Relaxed crystal structures

NpPd2Sb (P4/mmm), relaxed in r2SCAN+rVV10:
{"group": "P4/mmm", "cell": {"a": 4.53, "c": 3.968}, "sites": [["Np", "1a", 0, 0, 0], ["Pd", "2e", 0, 0.5, 0.5], ["Sb", "1c", 0.5, 0.5, 0]]}

NpPd2Sb (Fm-3m), relaxed in r2SCAN+rVV10:
{"group": "Fm-3m", "cell": {"a": 6.831}, "sites": [["Np", "4a", 0, 0, 0], ["Sb", "4b", 0.5, 0.5, 0.5], ["Pd", "8c", 0.25, 0.25, 0.25]]}

NpPd2Sb (P63/mmc), relaxed in r2SCAN+rVV10:
{"group": "P6_3/mmc", "cell": {"a": 4.58, "c": 9.142}, "sites": [["Np", "2c", "1/3", "2/3", 0.25], ["Sb", "2a", 0, 0, 0], ["Pd", "4f", "1/3", "2/3", 0.5879]]}

NpPd2Sb (Pnma), relaxed in r2SCAN+rVV10:
{"group": "Pnma", "cell": {"a": 9.722, "b": 4.399, "c": 7.611}, "sites": [["Np", "4c", 0.0945, 0.25, 0.3112], ["Sb", "4c", 0.1426, 0.25, 0.7497], ["Pd", "4c", 0.2913, 0.25, 0.0424], ["Pd", "4c", 0.4045, 0.25, 0.5242]]}

NpPd2Sb (P21/c), relaxed in r2SCAN+rVV10:
{"group": "P2_1/c", "cell": {"a": 5.697, "b": 8.328, "c": 8.814, "beta": 126.68}, "sites": [["Np", "4e", 0.0974, 0.0606, 0.2539], ["Pd", "4e", 0.1651, 0.7137, 0.0634], ["Pd", "4e", 0.4371, 0.1595, 0.0306], ["Sb", "4e", 0.3735, 0.1026, 0.7064]]}

NdPd2Sb (P21/c), no spin, relaxed in r2SCAN+rVV10:
{"group": "P2_1/c", "cell": {"a": 5.729, "b": 8.314, "c": 8.847, "beta": 126.8}, "sites": [["Nd", "4e", 0.0988, 0.0586, 0.2549], ["Pd", "4e", 0.1689, 0.7092, 0.0633], ["Pd", "4e", 0.4413, 0.1591, 0.0333], ["Sb", "4e", 0.3731, 0.105, 0.7079]]}

NpPd2Sb (Cm), relaxed in r2SCAN+rVV10:
{"group": "Cm", "cell": {"a": 8.381, "b": 4.514, "c": 9.503, "beta": 110.99}, "sites": [["Np", "2a", 0, 0, 0], ["Np", "2a", 0.1872, 0, 0.4286], ["Pd", "2a", 0.2613, 0, 0.7596], ["Pd", "2a", 0.5503, 0, 0.5325], ["Pd", "2a", 0.7328, 0, 0.1715], ["Pd", "2a", 0.9065, 0, 0.6526], ["Sb", "2a", 0.4284, 0, 0.2246], ["Sb", "2a", 0.6033, 0, 0.8169]]}

NpPd2Sb (P21/m), relaxed in r2SCAN+rVV10:
{"group": "P2_1/m", "cell": {"a": 5.149, "b": 4.737, "c": 6.697, "beta": 95.38}, "sites": [["Np", "2e", 0.1881, 0.25, 0.2361], ["Pd", "2e", 0.6565, 0.25, 0.0394], ["Pd", "2e", 0.6797, 0.25, 0.5022], ["Sb", "2e", 0.2485, 0.25, 0.7309]]}

NdPd2Sb (Pnma), no spin, relaxed in r2SCAN+rVV10:
{"group": "Pnma", "cell": {"a": 9.715, "b": 4.406, "c": 7.672}, "sites": [["Nd", "4c", 0.0933, 0.25, 0.1839], ["Pd", "4c", 0.2894, 0.25, 0.4543], ["Pd", "4c", 0.4072, 0.25, 0.9741], ["Sb", "4c", 0.146, 0.25, 0.7473]]}

NpPd2Sb (P63/mcm), relaxed in r2SCAN+rVV10:
{"group": "P6_3/mcm", "cell": {"a": 7.866, "c": 9.183}, "sites": [["Np", "6g", 0.4002, 0, 0.25], ["Pd", "12k", 0.2856, 0, 0.59], ["Sb", "2a", 0, 0, 0.25], ["Sb", "4d", "1/3", "2/3", 0]]}

NdPd2Sb (P63/mcm), no spin, relaxed in r2SCAN+rVV10:
{"group": "P6_3/mcm", "cell": {"a": 7.876, "c": 9.256}, "sites": [["Nd", "6g", 0.4011, 0, 0.25], ["Pd", "12k", 0.2831, 0, 0.5905], ["Sb", "2a", 0, 0, 0.25], ["Sb", "4d", "1/3", "2/3", 0]]}

NdPd2Sn (Pnma), no spin, relaxed in r2SCAN+rVV10:
{"group": "Pnma", "cell": {"a": 10.131, "b": 4.447, "c": 7.256}, "sites": [["Nd", "4c", 0.0975, 0.25, 0.183], ["Pd", "4c", 0.3106, 0.25, 0.4262], ["Pd", "4c", 0.393, 0.25, 0.9813], ["Sn", "4c", 0.1373, 0.25, 0.7109]]}

NdPd2Sn (P63/mcm), no spin, relaxed in r2SCAN+rVV10:
{"group": "P6_3/mcm", "cell": {"a": 7.908, "c": 9.161}, "sites": [["Nd", "6g", 0.3998, 0, 0.25], ["Pd", "12k", 0.2903, 0, 0.586], ["Sn", "2a", 0, 0, 0.25], ["Sn", "4d", "1/3", "2/3", 0]]}
